Relaxed structures from a DFT study of these cases, among others:
- the reaction Al* + F* + HI(g) → AlI* + HF(g) at a top Al atom (originally bonded to 5 F) on α-AlF3(01-12) at its fivefold site
- the reaction AlI* + 2 F* → Al vacancy + AlF2I(g) at a top Al atom (originally bonded to 5 F) on α-AlF3(01-12) at its fivefold site
- the reaction Al* + 3 F* → Al vacancy + AlF3(g) at a top Al atom (originally bonded to 5 F) on α-AlF3(01-12) at its fivefold site
- the reaction Al* + 3 F* + HI(g) → Al vacancy + AlF2I(g) + HF(g) at a top Al atom (originally bonded to 5 F) on α-AlF3(01-12) at its fivefold site
- the vacancy left by removing a top Al atom (originally bonded to 5 F) and 3 F on α-AlF3(01-12) at its fivefold site
- the etch reaction AlF3(s) + HI(g) → AlF2I(g) + HF(g) of bulk AlF3 (R-3c)
- gaseous AlF2I
- the reaction Al* + F* + SiI4(g) → AlI* + SiFI3(g) at a top Al atom (originally bonded to 5 F) on α-AlF3(01-12) at its fivefold site

They can include metastable forms and reference structures, such as a clean host or a free molecule. Learned potentials proposed many of the starting structures, and made any amorphous part.

A slab (Al48F143I), relaxed in r2SCAN+rVV10 with the first 56 atoms held:
192
Lattice="13.872 0 0 0.5614 13.8607 0 0 0 30" pbc="T T F"
F 6.68 0.451 6
F 13.616 0.451 6.001
F 3.353 3.916 6
F 10.285 3.914 6.001
F 6.958 7.379 6.001
F 13.898 7.383 6
F 3.633 10.847 6
F 10.57 10.849 6
F 1.965 0.369 7.363
F 8.901 0.369 7.363
F 3.991 1.794 7.396
F 10.927 1.794 7.397
F 5.574 3.834 7.363
F 12.509 3.834 7.362
F 0.663 5.26 7.395
F 7.6 5.259 7.396
F 2.246 7.3 7.363
F 9.181 7.299 7.362
F 4.272 8.725 7.396
F 11.207 8.725 7.395
F 5.854 10.765 7.363
F 12.791 10.765 7.363
F 0.944 12.19 7.396
F 7.88 12.19 7.396
Al 0.153 0.141 7.579
Al 7.089 0.141 7.579
Al 3.762 3.606 7.579
Al 10.697 3.606 7.58
Al 0.434 7.072 7.579
Al 7.37 7.071 7.579
Al 4.042 10.536 7.579
Al 10.978 10.537 7.579
Al 3.605 0.18 7.966
Al 10.541 0.18 7.967
Al 0.277 3.646 7.966
Al 7.214 3.645 7.967
Al 3.886 7.111 7.966
Al 10.822 7.111 7.965
Al 0.559 10.576 7.966
Al 7.494 10.576 7.966
F 6.93 1.913 8.076
F 13.866 1.913 8.076
F 2.002 3.298 8.083
F 8.938 3.297 8.086
F 3.603 5.378 8.076
F 10.539 5.378 8.075
F 5.611 6.763 8.085
F 12.546 6.763 8.082
F 7.211 8.843 8.075
F 14.147 8.843 8.077
F 2.283 10.227 8.084
F 9.219 10.228 8.083
F 3.883 12.308 8.076
F 10.819 12.308 8.077
F 5.891 13.693 8.084
F 12.827 13.693 8.084
F 4.109 3.357 9.434
F 0.807 6.812 9.429
F 7.747 6.815 9.431
F 4.423 10.271 9.421
F 11.351 10.264 9.43
F 1.093 13.732 9.423
F 8.038 13.712 9.408
F 11.074 3.362 9.451
F 3.292 0.602 9.611
F 10.223 0.6 9.608
F 6.913 4.105 9.593
F 13.844 4.062 9.623
F 3.582 7.524 9.621
F 10.514 7.523 9.624
F 7.186 10.984 9.621
F 14.114 10.999 9.618
F 7.633 2.002 10.82
F 5.472 0.595 10.857
F 12.396 0.588 10.892
F 0.677 2.014 10.884
F 2.123 4.068 10.904
F 9.08 4.072 10.881
F 4.281 5.48 10.931
F 11.219 5.483 10.939
F 5.741 7.529 10.902
F 12.668 7.533 10.888
F 7.873 8.936 10.925
F 0.942 8.951 10.898
F 2.407 11.001 10.871
F 9.344 10.986 10.9
F 4.567 12.412 10.866
F 11.489 12.402 10.864
Al 0.286 0.28 11.136
Al 7.217 0.273 11.112
Al 0.548 7.205 11.148
Al 4.158 10.678 11.135
Al 11.098 10.67 11.149
Al 3.873 3.738 11.187
Al 10.821 3.744 11.206
Al 7.487 7.192 11.155
Al 3.756 0.28 11.338
Al 10.678 0.272 11.327
Al 7.355 3.731 11.291
Al 0.419 3.744 11.374
Al 4.021 7.212 11.363
Al 10.96 7.21 11.37
Al 0.698 10.681 11.354
Al 7.627 10.672 11.358
F 5.611 3.344 11.498
F 3.483 2.022 11.612
F 10.418 2.025 11.59
F 12.543 3.408 11.633
F 7.114 5.491 11.602
F 14.033 5.509 11.624
F 2.264 6.898 11.618
F 9.206 6.891 11.625
F 3.767 8.986 11.604
F 10.712 8.978 11.63
F 5.873 10.36 11.624
F 12.815 10.36 11.624
F 7.383 12.438 11.609
F 14.322 12.444 11.621
F 2.564 13.798 11.607
F 9.488 13.802 11.601
F 6.952 0.761 12.854
F 13.859 0.757 12.871
F 3.557 4.147 12.918
F 7.181 7.596 12.928
F 14.09 7.676 12.884
F 3.841 11.172 12.868
F 10.797 11.154 12.901
F 4.211 0.007 13.044
F 7.809 3.439 12.984
F 10.536 4.195 12.964
F 11.578 13.769 13.05
F 0.8 3.463 13.103
F 4.411 6.998 13.081
F 11.337 6.972 13.104
F 1.098 10.43 13.081
F 8.018 10.383 13.079
F 5.782 4.387 13.708
F 11.021 2.08 14.072
F 2.192 0.662 14.295
F 8.146 12.538 14.292
F 4.44 2.174 14.35
F 0.892 5.607 14.415
F 9.293 7.472 14.438
F 2.362 7.562 14.391
F 4.489 9.129 14.387
F 6.001 11.029 14.428
F 12.948 11.05 14.397
Al 0.458 0.444 14.502
Al 7.306 0.397 14.502
Al 0.625 7.343 14.532
F 11.431 9.098 14.498
Al 4.248 10.863 14.52
F 1.251 12.568 14.453
Al 4.228 3.94 14.596
F 12.651 3.929 14.569
Al 7.551 7.384 14.6
Al 11.214 10.849 14.554
F 9.057 0.565 14.659
Al 10.86 3.773 14.692
Al 7.225 3.859 14.687
Al 10.878 0.445 14.822
F 7.688 5.62 14.821
Al 3.93 0.463 14.858
Al 11.072 7.288 14.943
Al 4.113 7.392 14.91
Al 0.836 10.803 14.92
Al 7.772 10.835 14.897
F 12.649 0.146 15.011
F 7.162 2.073 15.022
Al 0.648 3.848 14.954
F 5.714 0.075 15.121
F 2.503 3.603 15.101
F 9.048 3.662 15.077
F 3.946 5.604 15.113
F 12.876 7.044 15.133
F 0.524 9.004 15.127
F 2.63 10.542 15.13
F 9.581 10.6 15.126
F 4.153 12.511 15.109
F 0.392 2.032 15.209
F 10.796 5.484 15.169
F 5.913 7.201 15.171
F 7.533 9.043 15.178
F 11.161 12.528 15.231
F 5.79 3.877 15.864
F 3.585 0.893 16.424
F 0.419 4.289 16.54
F 10.733 7.706 16.517
F 3.768 7.836 16.479
F 0.489 11.222 16.492
F 7.501 11.341 16.46
I 10.93 1.966 17.048

A slab (Al48F143I), relaxed in r2SCAN+rVV10 with the first 56 atoms held:
192
Lattice="13.872 0 0 0.5614 13.8607 0 0 0 30" pbc="T T F"
F 6.68 0.451 6
F 13.616 0.451 6.001
F 3.353 3.916 6
F 10.285 3.914 6.001
F 6.958 7.379 6.001
F 13.898 7.383 6
F 3.633 10.847 6
F 10.57 10.849 6
F 1.965 0.369 7.363
F 8.901 0.369 7.363
F 3.991 1.794 7.396
F 10.927 1.794 7.397
F 5.574 3.834 7.363
F 12.509 3.834 7.362
F 0.663 5.26 7.395
F 7.6 5.259 7.396
F 2.246 7.3 7.363
F 9.181 7.299 7.362
F 4.272 8.725 7.396
F 11.207 8.725 7.395
F 5.854 10.765 7.363
F 12.791 10.765 7.363
F 0.944 12.19 7.396
F 7.88 12.19 7.396
Al 0.153 0.141 7.579
Al 7.089 0.141 7.579
Al 3.762 3.606 7.579
Al 10.697 3.606 7.58
Al 0.434 7.072 7.579
Al 7.37 7.071 7.579
Al 4.042 10.536 7.579
Al 10.978 10.537 7.579
Al 3.605 0.18 7.966
Al 10.541 0.18 7.967
Al 0.277 3.646 7.966
Al 7.214 3.645 7.967
Al 3.886 7.111 7.966
Al 10.822 7.111 7.965
Al 0.559 10.576 7.966
Al 7.494 10.576 7.966
F 6.93 1.913 8.076
F 13.866 1.913 8.076
F 2.002 3.298 8.083
F 8.938 3.297 8.086
F 3.603 5.378 8.076
F 10.539 5.378 8.075
F 5.611 6.763 8.085
F 12.546 6.763 8.082
F 7.211 8.843 8.075
F 14.147 8.843 8.077
F 2.283 10.227 8.084
F 9.219 10.228 8.083
F 3.883 12.308 8.076
F 10.819 12.308 8.077
F 5.891 13.693 8.084
F 12.827 13.693 8.084
F 4.14 3.341 9.421
F 0.817 6.806 9.421
F 7.74 6.805 9.43
F 4.42 10.273 9.425
F 11.354 10.267 9.415
F 1.096 13.736 9.427
F 8.023 13.728 9.421
F 11.048 3.37 9.484
F 3.297 0.612 9.615
F 10.228 0.592 9.617
F 6.896 4.114 9.589
F 13.864 4.064 9.62
F 3.577 7.538 9.616
F 10.5 7.502 9.617
F 7.177 10.992 9.618
F 14.118 11.002 9.615
F 7.609 2.016 10.842
F 5.46 0.602 10.881
F 12.398 0.593 10.881
F 0.694 2.012 10.88
F 2.153 4.078 10.917
F 4.285 5.487 10.881
F 5.736 7.528 10.89
F 12.67 7.524 10.853
F 0.949 8.949 10.878
F 7.868 8.94 10.913
F 2.41 10.999 10.878
F 9.334 10.993 10.872
F 4.559 12.417 10.88
F 11.488 12.402 10.872
F 9.07 4.067 10.954
F 11.205 5.465 10.979
Al 0.274 0.281 11.148
Al 7.211 0.273 11.136
Al 3.891 3.745 11.138
Al 0.545 7.207 11.139
Al 7.486 7.202 11.148
Al 4.157 10.68 11.142
Al 11.093 10.667 11.131
Al 3.742 0.284 11.349
Al 7.352 3.747 11.262
Al 10.833 3.726 11.284
Al 10.685 0.268 11.357
Al 0.426 3.74 11.365
Al 4.016 7.218 11.353
Al 10.96 7.205 11.353
Al 0.693 10.677 11.353
Al 7.627 10.678 11.356
F 10.414 2.009 11.626
F 3.502 2.051 11.623
F 5.617 3.402 11.56
F 12.567 3.386 11.627
F 7.092 5.493 11.617
F 14.041 5.507 11.609
F 2.269 6.89 11.611
F 9.194 6.887 11.617
F 3.773 8.981 11.618
F 10.695 8.973 11.579
F 12.812 10.348 11.606
F 5.872 10.358 11.615
F 7.373 12.442 11.624
F 14.321 12.44 11.616
F 2.558 13.816 11.617
F 9.478 13.805 11.607
F 13.846 0.745 12.89
F 6.898 0.775 12.878
F 3.735 4.222 12.902
F 7.152 7.592 12.907
F 14.108 7.689 12.867
F 10.775 11.112 12.861
F 3.856 11.151 12.882
F 7.644 3.456 13.006
F 10.568 4.062 13.037
F 4.139 0.007 13.069
F 0.862 3.454 13.062
F 4.406 6.956 13.076
F 11.369 7.008 13.053
F 1.095 10.415 13.069
F 8.003 10.388 13.075
F 11.639 13.832 13.064
F 9.034 0.66 14.347
F 4.357 2.157 14.345
F 0.97 5.625 14.315
F 2.127 0.643 14.436
F 11.18 2.081 14.44
F 12.739 4.12 14.398
F 2.387 7.588 14.42
F 9.278 7.551 14.364
F 4.532 9.092 14.433
F 11.479 9.069 14.404
F 6.002 11.037 14.428
F 12.941 11.021 14.399
F 8.165 12.528 14.38
F 1.212 12.556 14.427
Al 7.327 0.392 14.516
Al 0.635 7.34 14.519
Al 4.257 10.834 14.535
Al 11.196 10.794 14.511
Al 0.364 0.438 14.551
Al 3.996 3.867 14.57
Al 7.567 7.364 14.566
Al 7.538 3.769 14.699
F 7.781 5.554 14.713
Al 3.894 0.415 14.894
Al 10.81 0.385 14.92
Al 11.032 3.827 14.927
Al 0.574 3.889 14.905
F 5.791 4.078 14.868
Al 11.084 7.319 14.891
Al 4.125 7.352 14.913
Al 0.822 10.8 14.912
Al 7.774 10.797 14.916
F 10.7 5.593 14.965
F 5.706 0.095 15.089
F 12.616 0.096 15.136
F 2.393 3.496 15.053
F 9.169 3.543 15.114
F 3.859 5.528 15.113
F 5.932 7.044 15.119
F 12.892 7.013 15.106
F 0.522 8.995 15.117
F 2.632 10.514 15.105
F 9.561 10.467 15.084
F 11.059 12.432 15.074
F 4.149 12.484 15.148
F 0.267 2.082 15.157
F 7.181 2.077 15.18
F 7.44 9.002 15.161
F 10.725 7.775 16.448
F 10.343 0.612 16.493
F 3.667 0.921 16.46
F 0.543 4.426 16.471
F 3.859 7.728 16.508
F 0.529 11.207 16.494
F 7.484 11.249 16.487
I 11.35 3.647 17.446

A slab (Al48F143I), relaxed in r2SCAN+rVV10 with the first 56 atoms held:
192
Lattice="13.872 0 0 0.5614 13.8607 0 0 0 30" pbc="T T F"
F 6.68 0.451 6
F 13.616 0.451 6.001
F 3.353 3.916 6
F 10.285 3.914 6.001
F 6.958 7.379 6.001
F 13.898 7.383 6
F 3.633 10.847 6
F 10.57 10.849 6
F 1.965 0.369 7.363
F 8.901 0.369 7.363
F 3.991 1.794 7.396
F 10.927 1.794 7.397
F 5.574 3.834 7.363
F 12.509 3.834 7.362
F 0.663 5.26 7.395
F 7.6 5.259 7.396
F 2.246 7.3 7.363
F 9.181 7.299 7.362
F 4.272 8.725 7.396
F 11.207 8.725 7.395
F 5.854 10.765 7.363
F 12.791 10.765 7.363
F 0.944 12.19 7.396
F 7.88 12.19 7.396
Al 0.153 0.141 7.579
Al 7.089 0.141 7.579
Al 3.762 3.606 7.579
Al 10.697 3.606 7.58
Al 0.434 7.072 7.579
Al 7.37 7.071 7.579
Al 4.042 10.536 7.579
Al 10.978 10.537 7.579
Al 3.605 0.18 7.966
Al 10.541 0.18 7.967
Al 0.277 3.646 7.966
Al 7.214 3.645 7.967
Al 3.886 7.111 7.966
Al 10.822 7.111 7.965
Al 0.559 10.576 7.966
Al 7.494 10.576 7.966
F 6.93 1.913 8.076
F 13.866 1.913 8.076
F 2.002 3.298 8.083
F 8.938 3.297 8.086
F 3.603 5.378 8.076
F 10.539 5.378 8.075
F 5.611 6.763 8.085
F 12.546 6.763 8.082
F 7.211 8.843 8.075
F 14.147 8.843 8.077
F 2.283 10.227 8.084
F 9.219 10.228 8.083
F 3.883 12.308 8.076
F 10.819 12.308 8.077
F 5.891 13.693 8.084
F 12.827 13.693 8.084
F 4.12 3.358 9.434
F 0.811 6.806 9.423
F 7.75 6.806 9.425
F 4.421 10.268 9.418
F 11.357 10.27 9.419
F 1.088 13.738 9.426
F 8.042 13.726 9.409
F 11.07 3.356 9.455
F 3.284 0.602 9.608
F 10.235 0.605 9.618
F 6.937 4.078 9.614
F 13.831 4.058 9.623
F 3.575 7.522 9.618
F 10.503 7.517 9.616
F 7.177 10.99 9.614
F 14.113 11.002 9.615
F 5.466 0.594 10.843
F 12.393 0.596 10.899
F 0.671 2.019 10.893
F 7.639 2.009 10.882
F 2.122 4.069 10.875
F 9.081 4.067 10.927
F 4.282 5.477 10.935
F 5.739 7.527 10.876
F 12.668 7.527 10.862
F 7.875 8.938 10.898
F 0.942 8.95 10.886
F 2.406 11.001 10.869
F 9.341 10.992 10.872
F 4.563 12.41 10.86
F 11.498 12.413 10.879
F 11.206 5.474 10.959
Al 0.281 0.28 11.144
Al 7.213 0.268 11.114
Al 0.549 7.208 11.14
Al 7.483 7.197 11.143
Al 4.157 10.677 11.133
Al 11.096 10.677 11.133
Al 3.869 3.736 11.184
Al 10.823 3.733 11.197
Al 3.751 0.277 11.333
Al 7.358 3.736 11.349
Al 10.956 7.22 11.348
Al 7.627 10.67 11.346
Al 10.679 0.276 11.356
Al 0.427 3.748 11.372
Al 4.021 7.214 11.355
Al 0.695 10.68 11.351
F 5.611 3.352 11.529
F 3.483 2.023 11.601
F 10.43 2.032 11.63
F 7.109 5.497 11.612
F 14.034 5.512 11.621
F 2.265 6.894 11.613
F 9.201 6.895 11.619
F 3.765 8.985 11.598
F 10.702 8.984 11.598
F 5.873 10.352 11.612
F 12.812 10.355 11.613
F 7.38 12.432 11.597
F 14.316 12.443 11.619
F 2.558 13.801 11.606
F 9.488 13.8 11.604
F 12.543 3.421 11.653
F 6.91 0.722 12.84
F 13.853 0.757 12.877
F 3.5 4.141 12.909
F 7.165 7.628 12.9
F 14.093 7.673 12.874
F 10.785 11.148 12.868
F 3.85 11.165 12.865
F 10.513 4.133 12.992
F 4.742 13.858 13.04
F 11.02 0.004 13.091
F 0.826 3.49 13.101
F 7.821 3.504 13.093
F 4.43 7.007 13.066
F 11.355 7.001 13.061
F 1.092 10.416 13.07
F 8.014 10.382 13.062
F 5.703 4.401 13.72
F 2.164 0.659 14.342
F 4.381 2.166 14.311
F 2.381 7.627 14.341
F 8.182 12.529 14.316
F 11.146 2.126 14.425
F 9.289 7.498 14.412
F 4.535 9.131 14.401
F 11.472 9.095 14.404
F 12.947 11.045 14.399
F 6.011 11.059 14.418
F 1.251 12.558 14.413
Al 0.423 0.434 14.516
Al 7.293 0.386 14.485
F 12.738 4.038 14.539
F 0.957 5.633 14.462
Al 0.654 7.369 14.522
Al 11.205 10.828 14.513
Al 4.26 10.865 14.518
F 9.02 0.655 14.565
Al 4.151 3.933 14.591
Al 7.546 7.38 14.562
Al 11.012 3.875 14.652
F 7.69 5.6 14.674
Al 7.05 3.876 14.769
Al 10.842 0.383 14.941
Al 3.918 0.455 14.858
F 6.996 2.075 14.934
Al 4.116 7.396 14.891
Al 11.098 7.364 14.889
Al 0.841 10.815 14.911
Al 7.78 10.82 14.89
Al 0.686 3.86 14.965
F 10.866 5.585 15.03
F 5.699 0.032 15.097
F 12.651 0.113 15.056
F 2.48 3.572 15.139
F 3.86 5.617 15.064
F 12.901 7.069 15.107
F 0.533 9.018 15.133
F 2.639 10.527 15.107
F 9.576 10.499 15.082
F 4.136 12.507 15.116
F 11.078 12.457 15.138
F 0.343 2.054 15.177
F 5.916 7.141 15.159
F 7.485 9.029 15.152
F 5.578 3.869 15.882
F 3.623 0.906 16.429
I 9.14 3.58 16.534
F 0.393 4.271 16.55
F 3.767 7.819 16.463
F 10.764 7.76 16.47
F 0.525 11.243 16.485
F 7.517 11.3 16.46
F 10.659 0.729 16.555

A slab (Al48F143I), relaxed in r2SCAN+rVV10 with the first 56 atoms held:
192
Lattice="13.872 0 0 0.5614 13.8607 0 0 0 30" pbc="T T F"
F 6.68 0.451 6
F 13.616 0.451 6.001
F 3.353 3.916 6
F 10.285 3.914 6.001
F 6.958 7.379 6.001
F 13.898 7.383 6
F 3.633 10.847 6
F 10.57 10.849 6
F 1.965 0.369 7.363
F 8.901 0.369 7.363
F 3.991 1.794 7.396
F 10.927 1.794 7.397
F 5.574 3.834 7.363
F 12.509 3.834 7.362
F 0.663 5.26 7.395
F 7.6 5.259 7.396
F 2.246 7.3 7.363
F 9.181 7.299 7.362
F 4.272 8.725 7.396
F 11.207 8.725 7.395
F 5.854 10.765 7.363
F 12.791 10.765 7.363
F 0.944 12.19 7.396
F 7.88 12.19 7.396
Al 0.153 0.141 7.579
Al 7.089 0.141 7.579
Al 3.762 3.606 7.579
Al 10.697 3.606 7.58
Al 0.434 7.072 7.579
Al 7.37 7.071 7.579
Al 4.042 10.536 7.579
Al 10.978 10.537 7.579
Al 3.605 0.18 7.966
Al 10.541 0.18 7.967
Al 0.277 3.646 7.966
Al 7.214 3.645 7.967
Al 3.886 7.111 7.966
Al 10.822 7.111 7.965
Al 0.559 10.576 7.966
Al 7.494 10.576 7.966
F 6.93 1.913 8.076
F 13.866 1.913 8.076
F 2.002 3.298 8.083
F 8.938 3.297 8.086
F 3.603 5.378 8.076
F 10.539 5.378 8.075
F 5.611 6.763 8.085
F 12.546 6.763 8.082
F 7.211 8.843 8.075
F 14.147 8.843 8.077
F 2.283 10.227 8.084
F 9.219 10.228 8.083
F 3.883 12.308 8.076
F 10.819 12.308 8.077
F 5.891 13.693 8.084
F 12.827 13.693 8.084
F 4.137 3.338 9.418
F 11.063 3.352 9.449
F 0.805 6.804 9.425
F 7.75 6.803 9.423
F 4.418 10.268 9.423
F 11.358 10.267 9.419
F 1.093 13.735 9.424
F 8.029 13.73 9.42
F 3.294 0.602 9.615
F 10.235 0.618 9.616
F 6.911 4.079 9.611
F 13.839 4.069 9.616
F 3.58 7.535 9.616
F 10.525 7.508 9.625
F 7.178 11 9.612
F 14.122 10.999 9.616
F 11.501 12.416 10.843
F 5.459 0.595 10.882
F 12.398 0.602 10.885
F 0.677 2.014 10.882
F 7.603 2.012 10.864
F 2.133 4.068 10.871
F 9.071 4.061 10.934
F 4.28 5.48 10.878
F 11.217 5.474 10.926
F 5.745 7.534 10.885
F 12.672 7.521 10.926
F 0.948 8.945 10.873
F 7.887 8.942 10.874
F 2.412 10.989 10.888
F 9.345 10.996 10.868
F 4.558 12.409 10.88
Al 0.276 0.275 11.141
Al 7.213 0.273 11.136
Al 3.878 3.74 11.135
Al 0.561 7.205 11.142
Al 7.494 7.204 11.14
Al 4.164 10.669 11.14
Al 11.097 10.68 11.135
Al 10.824 3.739 11.188
Al 0.422 3.743 11.349
Al 7.342 3.742 11.336
Al 7.635 10.672 11.342
Al 3.745 0.278 11.351
Al 10.686 0.273 11.351
Al 4.034 7.207 11.351
Al 10.958 7.201 11.383
Al 0.695 10.672 11.354
F 3.488 2.041 11.612
F 10.438 2.035 11.647
F 5.589 3.412 11.585
F 12.548 3.408 11.616
F 7.093 5.508 11.607
F 14.048 5.508 11.62
F 2.281 6.882 11.608
F 9.205 6.88 11.618
F 3.778 8.969 11.618
F 10.693 8.973 11.589
F 5.882 10.346 11.605
F 12.812 10.352 11.609
F 7.385 12.434 11.61
F 14.319 12.436 11.614
F 2.554 13.81 11.611
F 9.493 13.812 11.603
F 6.919 0.731 12.873
F 13.848 0.734 12.879
F 3.588 4.202 12.877
F 7.223 7.664 12.888
F 14.156 7.686 12.874
F 3.873 11.132 12.877
F 10.806 11.216 12.853
F 7.663 3.448 13.044
F 10.563 4.203 12.956
F 4.129 0.006 13.07
F 0.84 3.478 13.062
F 4.446 6.926 13.065
F 11.288 6.88 13.132
F 1.075 10.395 13.074
F 8.023 10.385 13.053
F 11.634 13.823 13.068
F 11.526 9.125 14.005
F 12.681 4.106 14.337
F 2.127 0.628 14.447
F 9.066 0.607 14.447
F 11.301 2.047 14.397
F 4.268 2.137 14.414
F 0.942 5.626 14.442
F 7.913 5.586 14.368
F 2.444 7.569 14.387
F 4.593 9.064 14.403
F 6.031 11.031 14.424
F 1.255 12.524 14.378
F 8.175 12.516 14.392
Al 0.386 0.396 14.527
Al 7.321 0.39 14.523
Al 3.98 3.874 14.531
F 5.724 4.099 14.468
Al 7.618 7.318 14.537
Al 0.71 7.369 14.517
Al 4.294 10.801 14.522
Al 11.221 10.798 14.494
F 12.965 11.015 14.5
Al 10.952 3.741 14.608
F 9.372 7.58 14.555
Al 10.841 0.342 14.922
Al 3.896 0.386 14.917
F 9.245 3.35 14.896
Al 7.499 3.82 14.875
Al 0.547 3.856 14.893
Al 4.197 7.32 14.906
Al 11.177 7.592 14.913
Al 0.875 10.8 14.928
Al 7.796 10.772 14.895
F 12.928 7.123 15.046
F 9.593 10.437 15.024
F 5.69 0.048 15.079
F 12.647 0.02 15.106
F 0.235 2.049 15.108
F 7.138 2.028 15.126
F 2.351 3.553 15.096
F 3.854 5.526 15.127
F 5.992 6.984 15.105
F 7.461 8.975 15.118
F 2.671 10.466 15.08
F 4.147 12.446 15.13
F 11.069 12.425 15.148
F 0.596 9.002 15.156
F 11.107 8.573 16.288
F 3.633 0.807 16.502
F 10.577 0.811 16.495
F 0.248 4.244 16.48
F 7.327 4.268 16.466
F 3.893 7.752 16.481
F 7.545 11.188 16.483
F 0.644 11.253 16.509
I 10.792 5.405 16.563
